Relaxed structures from a DFT study of the asymmetric 61.9° grain boundary (1 -5 5)/(-7 -1 1) (Σ17) in L12 Zr3Al

They can include metastable forms and reference structures, such as a clean host or a free molecule. Learned potentials proposed many of the starting structures, and made any amorphous part.

A form of the boundary (48 Al and 144 Zr atoms), relaxed in r2SCAN:
192
Lattice="6.1906 0 -0.0029 3.0953 22.105 -0.0035 -3.0834 -1.8324 29.7815" pbc="T T T"
Al 3.095 2.134 0.181
Zr 6.19 2.199 0.153
Zr 4.623 13.142 0.385
Zr 7.758 13.142 0.386
Zr 6.19 6.482 0.641
Al 3.095 6.519 0.679
Zr 4.669 17.568 1.13
Zr 7.713 17.569 1.13
Al 3.095 10.797 1.591
Zr 6.19 10.859 1.575
Zr 4.63 21.957 1.557
Zr 7.75 21.957 1.557
Zr 1.568 4.089 1.927
Zr 4.62 4.091 1.926
Zr 6.19 15.004 2.275
Al 3.095 15.068 2.307
Zr 1.546 8.434 2.63
Zr 4.644 8.433 2.63
Al 3.095 19.631 2.873
Zr 6.19 19.733 2.925
Zr 3.093 1.715 3.382
Al -0.002 1.791 3.401
Al 6.19 6.069 3.541
Zr 3.094 6.101 3.565
Zr 1.565 12.643 3.566
Zr 4.625 12.645 3.565
Zr 4.65 17.049 4.013
Zr 7.728 17.05 4.012
Al 6.19 10.138 4.73
Zr 1.51 3.947 4.953
Zr 4.677 3.948 4.952
Zr 3.095 10.062 4.953
Zr 4.622 21.631 5.045
Zr 7.758 21.63 5.047
Zr 3.095 14.715 5.337
Al 6.19 14.674 5.386
Zr 3.094 18.935 5.643
Zr 1.477 7.442 5.722
Zr 4.712 7.442 5.721
Al 6.19 18.983 5.703
Zr -0.001 2.043 6.478
Al 3.094 1.98 6.54
Zr 1.45 12.256 6.503
Zr 4.74 12.255 6.502
Al 6.19 5.231 7.212
Zr 4.705 16.633 7.181
Zr 7.675 16.633 7.179
Zr 3.094 5.166 7.263
Zr 6.189 9.188 7.574
Al 3.095 8.519 7.891
Zr 4.676 19.497 8.112
Zr 7.706 19.496 8.112
Zr 1.558 0.302 8.506
Zr 4.63 0.301 8.507
Zr 6.19 14.387 8.645
Zr 3.094 11.37 8.698
Al 3.095 14.411 8.789
Al 6.189 11.543 8.878
Zr 1.533 3.311 9.004
Zr 4.656 3.312 9.004
Zr 1.511 6.527 9.551
Zr 4.677 6.526 9.55
Zr 3.094 17.434 9.718
Al 6.19 17.452 9.695
Zr 1.526 9.453 10.362
Zr 4.662 9.452 10.361
Al 3.094 20.55 10.388
Zr 6.189 20.553 10.435
Zr -0.002 1.468 10.913
Al 3.094 1.456 10.881
Zr 1.557 12.619 11.01
Zr 4.632 12.618 11.012
Al -0.001 4.505 11.408
Zr 3.094 4.507 11.356
Zr 1.527 15.501 11.471
Zr 4.662 15.499 11.47
Al 3.094 7.501 12.071
Zr -0.002 7.493 12.163
Zr 4.634 18.55 12.163
Zr 1.552 18.551 12.163
Zr 3.094 10.599 12.713
Zr 1.543 -0.478 12.798
Zr 4.645 -0.477 12.797
Al 6.189 10.596 12.769
Zr 1.557 2.576 13.335
Zr 4.63 2.576 13.334
Al 3.095 13.632 13.408
Zr 6.19 13.619 13.477
Zr 1.562 5.542 13.904
Zr 4.628 5.544 13.904
Zr 3.094 16.625 13.944
Al 6.189 16.616 13.978
Zr 1.556 8.637 14.563
Zr 4.63 8.639 14.563
Al 3.094 19.649 14.59
Zr 6.189 19.64 14.591
Zr 0 0.63 15.189
Al 3.095 0.621 15.19
Zr 1.558 11.631 15.217
Zr 4.633 11.633 15.217
Zr 3.094 3.645 15.836
Al -0.001 3.654 15.802
Zr 1.561 14.726 15.876
Zr 4.627 14.727 15.876
Zr -0.001 6.65 16.302
Al 3.094 6.638 16.372
Zr 1.558 17.693 16.446
Zr 4.631 17.694 16.445
Al -0.001 9.673 17.011
Zr 1.543 20.747 16.983
Zr 4.646 20.748 16.982
Zr 3.095 9.671 17.067
Zr 1.554 1.72 17.617
Zr 4.636 1.719 17.617
Zr 6.19 12.777 17.617
Al 3.095 12.769 17.709
Zr 1.526 4.771 18.31
Zr 4.661 4.769 18.309
Zr 3.095 15.763 18.424
Al 6.19 15.765 18.372
Zr 1.556 7.652 18.768
Zr 4.632 7.65 18.769
Al 3.095 18.814 18.899
Zr 6.19 18.802 18.867
Zr 0 -0.283 19.345
Al 3.095 -0.28 19.392
Zr 1.526 10.818 19.419
Zr 4.663 10.816 19.418
Al -0.001 2.817 20.085
Zr 3.094 2.836 20.062
Zr 1.512 13.744 20.23
Zr 4.677 13.743 20.229
Zr 1.532 16.958 20.776
Zr 4.656 16.958 20.776
Al -0.001 8.727 20.902
Al 3.094 5.859 20.991
Zr -0.001 5.882 21.135
Zr 3.094 8.899 21.082
Zr 1.559 19.968 21.273
Zr 4.631 19.968 21.274
Zr -1.517 0.774 21.668
Zr 1.513 0.773 21.668
Al 3.094 11.75 21.889
Zr -0.001 11.081 22.206
Zr 3.094 15.104 22.517
Zr -1.486 3.637 22.601
Zr 1.484 3.637 22.599
Al -0.001 15.038 22.568
Al 3.095 18.289 23.24
Zr 1.448 8.015 23.278
Zr 4.739 8.014 23.277
Zr 6.189 18.227 23.302
Al -0.001 1.287 24.077
Zr 3.094 1.335 24.137
Zr 1.476 12.828 24.059
Zr 4.711 12.828 24.058
Al -0.001 5.596 24.394
Zr 3.094 5.555 24.443
Zr -1.569 -1.361 24.733
Zr 1.567 -1.361 24.735
Zr 3.093 10.208 24.826
Zr 1.512 16.322 24.828
Zr 4.679 16.322 24.827
Al -0.002 10.132 25.05
Zr -1.539 3.22 25.768
Zr 1.538 3.221 25.767
Zr 1.564 7.625 26.215
Zr 4.624 7.627 26.214
Al -0.001 14.201 26.239
Zr 3.095 14.169 26.215
Al 6.19 18.479 26.379
Zr 3.095 18.555 26.398
Zr -0.002 0.537 26.855
Al 3.094 0.638 26.907
Zr 1.545 11.837 27.15
Zr 4.643 11.836 27.149
Al 3.093 5.202 27.473
Zr -0.002 5.265 27.505
Zr 1.569 16.179 27.854
Zr 4.62 16.181 27.853
Zr -1.561 -1.687 28.223
Zr 1.559 -1.687 28.223
Zr -0.002 9.411 28.205
Al 3.093 9.473 28.189
Zr 1.519 2.702 28.649
Zr -1.525 2.701 28.65
Zr -0.002 13.788 29.139
Al 3.094 13.751 29.101
Zr -1.569 7.128 29.394
Zr 1.565 7.128 29.395
Zr -0.002 18.071 29.627
Al 3.093 18.136 29.599

A form of the boundary (53 Al and 159 Zr atoms), relaxed in r2SCAN:
212
Lattice="6.1906 0 -0.0019 3.0953 22.105 0.0187 0.0087 -4.8544 32.8513" pbc="T T T"
Zr 0 0 0
Al 3.095 0 0
Zr 4.637 15.46 0.54
Zr 7.744 15.461 0.539
Al 3.095 4.314 0.717
Zr 6.19 4.293 0.74
Zr 4.639 19.684 1.192
Zr 7.742 19.684 1.192
Al 3.095 8.616 1.289
Zr 6.19 8.63 1.264
Al 3.095 13.067 1.715
Zr 6.19 13.082 1.681
Zr 1.565 1.916 1.901
Zr 4.626 1.918 1.9
Al 3.094 17.352 2.446
Zr 6.19 17.371 2.416
Zr 1.539 6.293 2.575
Zr 4.65 6.293 2.573
Zr 1.556 10.619 2.966
Zr 4.634 10.62 2.965
Zr 6.19 21.516 3.064
Al 3.095 21.57 3.082
Zr 4.625 15.01 3.616
Zr 7.755 15.009 3.617
Al 6.19 3.927 3.741
Zr 3.094 4.033 3.796
Zr 3.094 8.219 4.382
Al 6.189 8.268 4.403
Zr 4.629 19.174 4.413
Zr 7.749 19.175 4.413
Zr 3.094 12.629 4.579
Al 6.19 12.624 4.55
Zr 1.552 1.407 4.828
Zr 4.636 1.408 4.828
Al 6.19 16.72 5.682
Zr 1.53 5.982 6.003
Zr 4.657 5.982 6.004
Zr 4.682 10.466 5.952
Zr 7.695 10.465 5.952
Zr 3.096 16.652 5.974
Zr 6.189 -0.86 6.135
Al 3.094 -0.904 6.208
Zr 6.189 3.241 6.517
Al 3.094 3.308 6.581
Zr 4.704 14.005 6.691
Zr 7.676 14.005 6.691
Zr 6.189 8.529 7.437
Zr 4.743 18.86 7.421
Zr 7.638 18.861 7.421
Al 3.094 8.495 7.506
Zr 1.614 1.01 8.065
Zr 4.573 1.01 8.064
Zr 3.094 11.726 8.233
Al 6.19 11.783 8.177
Zr 6.188 15.715 8.518
Al 3.095 15.014 8.865
Zr 1.578 3.941 8.968
Zr 4.611 3.941 8.969
Zr 1.564 6.838 9.472
Zr 4.627 6.837 9.472
Zr 3.094 -1.185 9.587
Zr 3.095 17.874 9.579
Al 6.189 -1.178 9.673
Al 6.191 18.071 9.782
Zr 4.655 9.841 9.96
Zr 7.725 9.84 9.959
Zr 4.681 13.044 10.516
Zr 7.699 13.043 10.517
Al 3.094 1.89 10.58
Zr 6.189 1.877 10.594
Zr 3.095 4.961 11.343
Al 6.19 4.957 11.297
Zr 4.665 15.98 11.294
Zr 7.714 15.98 11.295
Al 3.095 7.979 11.831
Zr 6.19 7.989 11.864
Zr 4.626 19.137 11.904
Zr 7.755 19.138 11.905
Zr 3.094 11.036 12.318
Zr 1.564 -0.07 12.363
Zr 4.624 -0.069 12.364
Al 6.19 11.031 12.367
Al 3.095 14.029 13.022
Zr 1.542 2.976 13.076
Zr 4.644 2.976 13.076
Zr 6.189 14.027 13.107
Zr 3.095 17.115 13.633
Zr 1.546 6.031 13.724
Zr 4.645 6.032 13.724
Al 6.19 17.117 13.682
Al 6.19 -1.949 14.292
Zr 4.632 9.096 14.275
Zr 7.746 9.094 14.276
Zr 3.094 -1.964 14.354
Zr 6.189 1.052 14.844
Al 3.094 1.043 14.877
Zr 4.629 12.085 14.863
Zr 7.752 12.084 14.862
Al 6.19 4.078 15.533
Zr 4.631 15.162 15.509
Zr 7.748 15.16 15.509
Zr 3.094 4.069 15.555
Al 3.095 7.126 16.139
Zr 6.19 7.135 16.109
Zr 4.634 18.15 16.12
Zr 7.749 18.148 16.119
Zr 1.536 -0.868 16.737
Zr 4.65 -0.87 16.736
Zr 3.095 10.145 16.747
Al 6.19 10.153 16.717
Zr 1.537 2.12 17.347
Zr 4.653 2.118 17.347
Al 3.095 13.202 17.322
Zr 6.19 13.21 17.301
Zr 1.533 5.196 17.993
Zr 4.656 5.195 17.993
Zr 3.095 16.228 18.011
Al 6.191 16.237 17.979
Zr 6.191 19.244 18.501
Zr 1.539 8.185 18.58
Zr 4.652 8.184 18.58
Al 3.094 19.229 18.564
Zr 4.64 11.248 19.131
Zr 7.739 11.249 19.131
Al 3.095 0.163 19.174
Zr 6.19 0.165 19.223
Zr 3.095 3.253 19.748
Al 6.19 3.251 19.834
Zr 4.64 14.304 19.78
Zr 7.742 14.304 19.78
Al 3.095 6.249 20.489
Zr 6.19 6.243 20.537
Zr 4.66 17.349 20.492
Zr 7.72 17.35 20.493
Zr 1.53 -1.858 20.951
Zr 4.659 -1.858 20.951
Zr 3.095 9.291 20.992
Al 6.19 9.301 21.024
Zr 6.19 12.319 21.513
Zr 1.57 1.3 21.561
Zr 4.619 1.3 21.562
Al 3.095 12.323 21.559
Zr 1.586 4.237 22.339
Zr 4.604 4.236 22.34
Zr 3.095 15.403 22.262
Al 6.191 15.389 22.276
Zr 1.56 7.44 22.897
Zr 4.63 7.439 22.896
Al 3.094 -0.791 23.074
Al 3.095 18.458 23.183
Zr 6.189 -0.594 23.277
Zr 6.191 18.465 23.268
Zr 4.658 10.442 23.384
Zr 7.721 10.442 23.383
Zr 4.673 13.339 23.886
Zr 7.706 13.338 23.887
Al 6.19 2.265 23.99
Zr 3.096 1.564 24.337
Zr 6.191 5.553 24.623
Al 3.095 5.496 24.679
Zr 4.712 16.27 24.791
Zr 7.671 16.27 24.79
Zr 1.647 -1.581 25.435
Zr 4.542 -1.58 25.435
Zr 3.095 8.75 25.419
Al 6.19 8.785 25.35
Zr 1.609 3.274 26.164
Zr 4.581 3.275 26.165
Zr 3.095 14.039 26.339
Al 6.19 13.972 26.275
Al 3.095 -3.921 26.629
Zr 9.286 18.14 26.719
Zr 6.189 0.628 26.882
Zr 1.589 6.814 26.903
Zr 4.603 6.814 26.904
Zr 4.628 11.298 26.851
Zr 7.754 11.298 26.852
Al 3.095 0.56 27.174
Zr 4.649 15.872 28.028
Zr 7.732 15.873 28.028
Al 3.095 4.656 28.305
Zr 6.19 4.65 28.277
Zr 1.536 -1.895 28.443
Zr 4.656 -1.895 28.442
Al 3.095 9.012 28.453
Zr 6.191 9.061 28.473
Zr 6.19 13.247 29.059
Al 3.095 13.353 29.115
Zr 1.53 2.271 29.239
Zr 4.66 2.27 29.24
Al 6.19 -4.29 29.774
Zr 3.094 -4.236 29.792
Zr 4.651 6.66 29.891
Zr 7.729 6.66 29.889
Zr 4.635 10.986 30.282
Zr 7.746 10.987 30.281
Zr 3.095 -0.091 30.439
Al 6.19 -0.072 30.409
Zr 4.659 15.362 30.955
Zr 7.719 15.364 30.955
Al 6.19 4.213 31.141
Zr 3.095 4.198 31.174
Zr 3.095 8.65 31.591
Al 6.189 8.664 31.566
Zr 1.543 -2.404 31.664
Zr 4.646 -2.404 31.664
Zr 3.094 12.987 32.116
Al 6.189 12.966 32.139
Zr 1.541 1.819 32.317
Zr 4.648 1.82 32.316
Zr 1.556 6.198 32.851
Zr 4.652 6.198 32.851

A form of the boundary (50 Al and 150 Zr atoms), relaxed in r2SCAN:
200
Lattice="6.1906 0 -0.0016 3.0953 22.105 -0.003 -3.0873 3.8774 30.8923" pbc="T T T"
Zr 3.095 2.182 0.342
Zr 4.649 13.202 0.257
Zr 7.731 13.203 0.257
Al 6.191 2.124 0.358
Zr 3.096 6.462 0.934
Zr 4.629 17.597 0.89
Zr 7.753 17.595 0.892
Al 6.19 6.49 0.958
Zr 3.095 10.89 1.526
Zr 4.666 21.853 1.534
Zr 7.713 21.853 1.532
Al 6.19 10.842 1.582
Zr 3.094 15.136 2.038
Al 6.189 15.164 2.078
Zr 1.53 4.085 2.182
Zr 4.662 4.085 2.184
Zr 3.094 19.64 2.651
Zr 1.553 8.477 2.777
Zr 4.635 8.476 2.777
Al 6.19 19.537 2.809
Zr 0 1.546 3.449
Al 3.095 1.634 3.42
Zr 1.538 12.782 3.384
Zr 4.651 12.782 3.385
Zr 4.642 17.1 3.826
Zr 7.731 17.098 3.828
Al 3.095 6.051 3.969
Zr 6.191 6.092 3.961
Al 3.094 10.458 4.723
Zr 6.19 10.358 4.759
Zr 7.718 21.347 4.945
Zr 4.661 21.347 4.951
Zr 1.54 3.713 5.104
Zr 4.649 3.714 5.107
Al 3.095 14.818 5.15
Zr 6.19 14.825 5.116
Al 6.188 18.846 5.524
Al 3.092 18.878 5.54
Zr 1.662 7.959 5.773
Zr 4.528 7.959 5.771
Zr 1.568 12.564 6.344
Zr 4.623 12.564 6.342
Zr 3.094 1.653 6.355
Al 0 1.557 6.466
Zr 3.095 5.446 7.03
Zr 1.549 16.633 7.029
Zr 4.651 16.631 7.028
Al 0 5.483 7.112
Zr 3.096 10.698 7.902
Zr 4.637 19.459 7.913
Zr 7.732 19.463 7.913
Zr 6.189 8.367 8.09
Al 3.096 8.029 8.234
Zr 3.096 14.27 8.369
Al 6.19 11.264 8.473
Zr 4.633 22.294 8.557
Zr 7.743 22.298 8.556
Zr 1.538 3.212 8.8
Zr 4.648 3.216 8.801
Zr 6.191 14.384 8.785
Zr 3.093 17.38 9.572
Al 6.19 17.392 9.571
Zr 1.513 6.182 9.703
Zr 4.68 6.184 9.704
Al 3.092 20.388 10.304
Zr 1.562 9.351 10.376
Zr 4.626 9.355 10.376
Zr 6.188 20.405 10.365
Zr 1.577 12.329 10.737
Zr 4.622 12.335 10.743
Al 6.188 23.437 10.842
Zr 3.094 23.417 10.868
Al 0 4.268 11.439
Zr 3.096 4.276 11.444
Zr 1.532 15.369 11.351
Zr 4.654 15.374 11.352
Zr 0 7.345 12.082
Al 3.096 7.344 12.101
Zr 1.556 18.388 12.087
Zr 4.634 18.392 12.088
Al 0.001 10.437 12.719
Zr 1.55 21.457 12.74
Zr 4.633 21.461 12.741
Zr 3.096 10.416 12.776
Al 3.096 13.435 13.216
Zr 6.19 13.438 13.22
Zr 1.551 2.369 13.319
Zr 4.643 2.364 13.318
Zr 1.549 5.414 13.911
Zr 4.639 5.411 13.91
Zr 3.094 16.424 13.892
Al 6.19 16.431 13.869
Al 3.094 19.476 14.53
Zr 6.189 19.479 14.514
Zr 1.551 8.444 14.552
Zr 4.645 8.441 14.551
Zr 1.53 11.5 15.166
Zr 4.658 11.496 15.165
Zr 3.095 22.523 15.164
Al 6.19 22.52 15.154
Al 0 3.46 15.738
Zr 3.095 3.456 15.728
Zr 1.532 14.483 15.726
Zr 4.66 14.48 15.726
Zr 1.546 17.538 16.341
Zr 4.639 17.535 16.34
Zr 0.001 6.5 16.378
Al 3.097 6.503 16.362
Al 0.001 9.548 17.022
Zr 3.096 9.555 17
Zr 1.551 20.569 16.982
Zr 4.641 20.565 16.981
Zr 1.547 23.615 17.574
Zr 4.64 23.611 17.572
Zr 0 12.542 17.672
Al 3.095 12.545 17.676
Zr 3.095 15.563 18.116
Zr 1.558 4.519 18.151
Zr 4.64 4.523 18.152
Al 6.189 15.542 18.173
Zr 1.557 7.588 18.803
Zr 4.634 7.591 18.805
Al 3.095 18.635 18.791
Zr 6.19 18.634 18.81
Zr 3.095 21.703 19.448
Zr 1.536 10.605 19.54
Zr 4.659 10.61 19.54
Al 6.191 21.711 19.453
Zr 3.097 2.563 20.024
Al 0.003 2.542 20.05
Zr 1.569 13.644 20.149
Zr 4.613 13.65 20.155
Zr 0.003 5.574 20.527
Zr 1.565 16.624 20.516
Zr 4.628 16.628 20.516
Al 3.098 5.592 20.588
Zr 1.511 19.795 21.187
Zr 4.678 19.797 21.189
Al 0.001 8.587 21.321
Zr 3.097 8.599 21.319
Zr -0.001 11.596 22.107
Zr 1.542 22.763 22.091
Zr 4.653 22.768 22.092
Zr -1.552 3.682 22.336
Zr 1.557 3.685 22.335
Al 0 14.716 22.419
Zr 3.095 11.709 22.523
Al 3.094 17.95 22.658
Zr 0.002 17.612 22.802
Zr -1.542 6.517 22.979
Zr 1.554 6.52 22.979
Zr 3.095 15.281 22.989
Al 6.191 20.496 23.78
Zr 1.54 9.348 23.864
Zr 4.641 9.346 23.862
Zr 3.096 20.533 23.862
Al 6.191 24.422 24.426
Zr 1.567 13.415 24.55
Zr 4.623 13.415 24.548
Zr 3.097 24.327 24.537
Zr 1.663 18.021 25.121
Zr 4.528 18.021 25.119
Al 0.003 7.133 25.368
Al 3.098 7.101 25.352
Al 3.095 11.162 25.742
Zr 0 11.155 25.776
Zr 1.542 22.266 25.785
Zr 4.65 22.266 25.788
Zr -1.528 4.632 25.946
Zr 1.529 4.632 25.94
Zr 0.001 15.621 26.133
Al 3.096 15.522 26.169
Zr 0 19.887 26.931
Al 3.096 19.928 26.923
Zr -1.54 8.882 27.063
Zr 1.549 8.88 27.065
Zr 6.191 24.434 27.443
Zr 1.54 13.197 27.507
Zr 4.653 13.197 27.507
Al 3.095 24.345 27.472
Al 0.001 6.443 28.083
Zr 1.555 17.503 28.115
Zr 4.637 17.503 28.115
Zr 3.097 6.339 28.241
Zr 1.528 21.895 28.708
Zr 4.66 21.894 28.71
Al 0.001 10.816 28.814
Zr 3.096 10.843 28.854
Al 0 15.137 29.309
Zr -1.523 4.127 29.36
Zr 1.525 4.127 29.358
Zr 3.095 15.09 29.365
Al 0 19.489 29.934
Zr -1.562 8.384 30
Zr 1.562 8.382 30.002
Zr 3.095 19.518 29.958
Zr 3.095 23.797 30.549
Al -0.001 23.855 30.534
Zr -1.54 12.777 30.635
Zr 1.542 12.777 30.635

A form of the boundary (48 Al and 144 Zr atoms), relaxed in r2SCAN:
192
Lattice="6.1906 0 -0.0032 3.0953 22.105 0.0016 -3.0826 -1.842 29.7815" pbc="T T T"
Al 3.095 2.134 0.18
Zr 6.19 2.199 0.152
Zr 4.623 13.141 0.385
Zr 7.758 13.141 0.386
Zr 6.19 6.482 0.64
Al 3.095 6.519 0.678
Zr 4.669 17.568 1.131
Zr 7.713 17.569 1.13
Al 3.095 10.797 1.591
Zr 6.19 10.858 1.575
Zr 4.63 21.956 1.557
Zr 7.75 21.956 1.557
Zr 1.568 4.089 1.926
Zr 4.619 4.091 1.926
Zr 6.19 15.004 2.275
Al 3.095 15.067 2.306
Zr 1.545 8.433 2.63
Zr 4.644 8.432 2.63
Al 3.095 19.631 2.873
Zr 6.19 19.733 2.926
Zr 3.093 1.715 3.383
Al -0.002 1.791 3.4
Al 6.19 6.069 3.541
Zr 3.094 6.101 3.564
Zr 1.565 12.643 3.566
Zr 4.625 12.644 3.565
Zr 4.65 17.048 4.014
Zr 7.728 17.049 4.012
Al 6.19 10.136 4.73
Zr 1.51 3.948 4.953
Zr 4.676 3.948 4.952
Zr 3.095 10.062 4.953
Zr 4.622 21.631 5.046
Zr 7.758 21.631 5.047
Zr 3.094 14.714 5.336
Al 6.19 14.674 5.387
Zr 3.094 18.935 5.643
Zr 1.477 7.443 5.721
Zr 4.712 7.442 5.72
Al 6.19 18.982 5.703
Zr -0.001 2.042 6.478
Al 3.094 1.98 6.54
Zr 1.449 12.255 6.504
Zr 4.74 12.254 6.503
Al 6.189 5.232 7.211
Zr 4.704 16.631 7.181
Zr 7.675 16.631 7.179
Zr 3.094 5.167 7.263
Zr 6.189 9.186 7.574
Al 3.094 8.52 7.891
Zr 4.676 19.495 8.112
Zr 7.705 19.494 8.112
Zr 1.557 0.3 8.504
Zr 4.629 0.299 8.506
Zr 6.19 14.387 8.647
Zr 3.094 11.37 8.699
Al 3.094 14.41 8.789
Al 6.189 11.543 8.879
Zr 1.532 3.311 9.003
Zr 4.656 3.311 9.003
Zr 1.511 6.526 9.551
Zr 4.676 6.526 9.55
Zr 3.094 17.431 9.718
Al 6.19 17.451 9.696
Zr 1.526 9.453 10.362
Zr 4.662 9.451 10.361
Al 3.094 20.549 10.388
Zr 6.188 20.552 10.435
Zr -0.002 1.467 10.911
Al 3.093 1.454 10.879
Zr 1.556 12.618 11.012
Zr 4.632 12.617 11.013
Al -0.002 4.503 11.407
Zr 3.094 4.506 11.355
Zr 1.527 15.499 11.472
Zr 4.662 15.498 11.471
Al 3.094 7.5 12.071
Zr -0.002 7.492 12.163
Zr 1.552 18.55 12.163
Zr 4.634 18.548 12.163
Zr 3.094 10.597 12.714
Zr 1.543 -0.479 12.798
Zr 4.645 -0.478 12.797
Al 6.189 10.595 12.769
Zr 1.557 2.574 13.334
Zr 4.63 2.575 13.333
Al 3.094 13.631 13.409
Zr 6.19 13.619 13.479
Zr 1.562 5.541 13.903
Zr 4.627 5.542 13.903
Zr 3.094 16.624 13.946
Al 6.189 16.615 13.979
Zr 1.555 8.636 14.563
Zr 4.63 8.638 14.562
Al 3.093 19.648 14.59
Zr 6.188 19.639 14.591
Zr 0.015 0.624 15.189
Al 3.11 0.615 15.19
Zr 1.573 11.626 15.218
Zr 4.648 11.627 15.217
Al 0.014 3.648 15.801
Zr 3.109 3.639 15.834
Zr 1.576 14.721 15.877
Zr 4.642 14.722 15.877
Zr 0.014 6.644 16.301
Al 3.109 6.632 16.371
Zr 1.573 17.688 16.447
Zr 4.646 17.689 16.446
Al 0.014 9.668 17.011
Zr 1.558 20.741 16.983
Zr 4.661 20.742 16.982
Zr 3.11 9.666 17.066
Zr 1.57 1.715 17.617
Zr 4.651 1.713 17.617
Zr 6.205 12.772 17.617
Al 3.11 12.763 17.709
Zr 1.541 4.765 18.309
Zr 4.676 4.764 18.308
Zr 3.11 15.757 18.425
Al 6.205 15.76 18.373
Zr 1.571 7.646 18.767
Zr 4.647 7.645 18.768
Al 3.11 18.809 18.901
Zr 6.205 18.796 18.869
Zr 0.015 -0.289 19.345
Al 3.11 -0.286 19.392
Zr 1.542 10.812 19.419
Zr 4.677 10.81 19.418
Al 0.014 2.812 20.084
Zr 3.109 2.832 20.062
Zr 1.527 13.738 20.23
Zr 4.692 13.737 20.229
Zr 1.548 16.952 20.777
Zr 4.671 16.952 20.777
Al 0.014 8.72 20.901
Al 3.109 5.853 20.991
Zr 0.014 5.876 21.133
Zr 3.109 8.893 21.081
Zr 1.574 19.964 21.274
Zr 4.646 19.963 21.276
Zr -1.502 0.769 21.668
Zr 1.527 0.768 21.668
Al 3.109 11.743 21.889
Zr 0.015 11.077 22.206
Zr 3.109 15.096 22.517
Zr -1.471 3.632 22.601
Zr 1.499 3.632 22.599
Al 0.014 15.031 22.569
Al 3.11 18.283 23.24
Zr 1.463 8.009 23.277
Zr 4.754 8.008 23.276
Zr 6.204 18.221 23.302
Al 0.014 1.281 24.077
Zr 3.109 1.328 24.137
Zr 1.492 12.821 24.059
Zr 4.726 12.821 24.059
Zr 3.109 5.549 24.444
Al 0.014 5.589 24.393
Zr -1.555 -1.368 24.733
Zr 1.581 -1.368 24.734
Zr 3.108 10.201 24.827
Zr 1.527 16.315 24.827
Zr 4.693 16.315 24.827
Al 0.013 10.127 25.05
Zr -1.524 3.214 25.768
Zr 1.553 3.215 25.766
Zr 1.578 7.619 26.215
Zr 4.639 7.62 26.214
Al 0.014 14.194 26.239
Zr 3.11 14.162 26.216
Zr 3.11 18.548 26.397
Al 6.205 18.472 26.38
Zr 0.013 0.53 26.854
Al 3.108 0.632 26.907
Zr 4.658 11.83 27.15
Zr 1.559 11.831 27.15
Al 3.108 5.196 27.473
Zr 0.013 5.259 27.505
Zr 1.584 16.172 27.854
Zr 4.635 16.174 27.854
Zr -1.546 -1.693 28.223
Zr 1.573 -1.693 28.223
Zr 0.013 9.405 28.205
Al 3.108 9.466 28.189
Zr -1.51 2.694 28.65
Zr 1.534 2.695 28.649
Al 3.109 13.744 29.102
Zr 0.013 13.781 29.14
Zr -1.555 7.122 29.394
Zr 1.58 7.122 29.395
Zr 0.013 18.064 29.628
Al 3.108 18.129 29.6
